Relaxed structures from a DFT study of a free-standing (001) film of 7 cation layers cut from polar orthorhombic (Pca21) ZrO2; polar axis c, bare, faces named by its polarization as cut

They can include metastable forms, forms that only their symmetry keeps from distorting, and reference structures, such as a clean host or a free molecule. Many lattices were held, and may come from another functional. Learned potentials proposed many of the starting structures, and made any amorphous part.

A film (28 O and 14 Zr atoms), relaxed in r2SCAN+rVV10:
42
Lattice="5.0622 0 0 0 5.2732 0 0 0 31.2" pbc="T T F"
O 4.669 1.605 6.988
O 0.393 4.242 6.988
Zr 0.93 0.583 8.02
Zr 4.133 3.22 8.02
O 2.474 1.879 8.856
O 2.589 4.516 8.857
O 0.001 2.044 9.475
O 0 4.681 9.475
Zr 3.566 0.654 10.311
Zr 1.496 3.29 10.311
O 2.8 2.259 11.442
O 2.263 4.895 11.443
O 4.759 0.739 12.023
O 0.303 3.376 12.023
Zr 3.977 2.383 13.141
Zr 1.086 5.02 13.141
O 2.572 0.971 14.131
O 2.491 3.607 14.131
O 0.034 1.166 14.511
O 5.029 3.803 14.511
Zr 1.372 2.422 15.534
Zr 3.691 5.058 15.535
O 2.333 0.993 16.717
O 2.73 3.63 16.716
O 4.809 0.381 17.123
O 0.254 3.018 17.122
Zr 3.668 2.049 18.086
Zr 1.395 4.686 18.086
O 2.762 0.436 19.205
O 2.301 3.073 19.204
O 4.888 1.755 19.722
O 0.175 4.391 19.722
Zr 4.013 0.233 20.875
Zr 1.05 2.869 20.875
O 2.541 1.638 21.731
O 2.522 4.275 21.731
O 0.056 1.452 22.326
O 5.007 4.089 22.326
Zr 1.599 0.17 23.182
Zr 3.464 2.807 23.182
O 2.928 1.189 24.212
O 2.135 3.826 24.212

A film (28 O and 14 Zr atoms), relaxed in r2SCAN+rVV10:
42
Lattice="5.0622 0 0 0 5.2732 0 0 0 32" pbc="T T F"
O 0.299 2.087 7.015
O 2.88 4.681 7.143
Zr 1.522 0.809 7.906
Zr 4.086 3.379 8.008
O 2.939 1.914 8.787
O 0.471 4.574 8.841
O 0.595 1.727 9.675
O 3.176 4.246 9.914
Zr 4.691 0.176 10.622
Zr 2.035 2.775 10.748
O 3.412 1.496 11.439
O 0.492 3.924 11.745
O 0.807 1.236 12.222
O 2.869 3.697 12.631
Zr 4.422 2.417 13.166
Zr 1.632 5.044 13.501
O 3.189 1.037 13.999
O 0.079 3.952 14.468
O 0.499 1.376 14.837
O 2.431 4.283 15.369
Zr 4.049 0.247 15.806
Zr 1.208 2.873 16.176
O 2.832 1.668 16.598
O 4.734 3.994 17.147
O 0.119 1.295 17.482
O 2.01 3.616 18.049
Zr 3.646 2.418 18.454
Zr 0.802 5.051 18.829
O 2.444 0.977 19.233
O 4.341 3.923 19.79
O 4.781 1.354 20.163
O 1.62 4.313 20.688
Zr 3.226 0.255 21.125
Zr 0.409 2.885 21.468
O 2.044 1.696 21.906
O 4.018 4.057 22.393
O 4.366 1.342 22.928
O 1.334 3.736 23.305
Zr 2.81 2.474 23.846
Zr 0.098 5.047 24.07
O 1.653 1.058 24.66
O 3.949 3.758 24.985
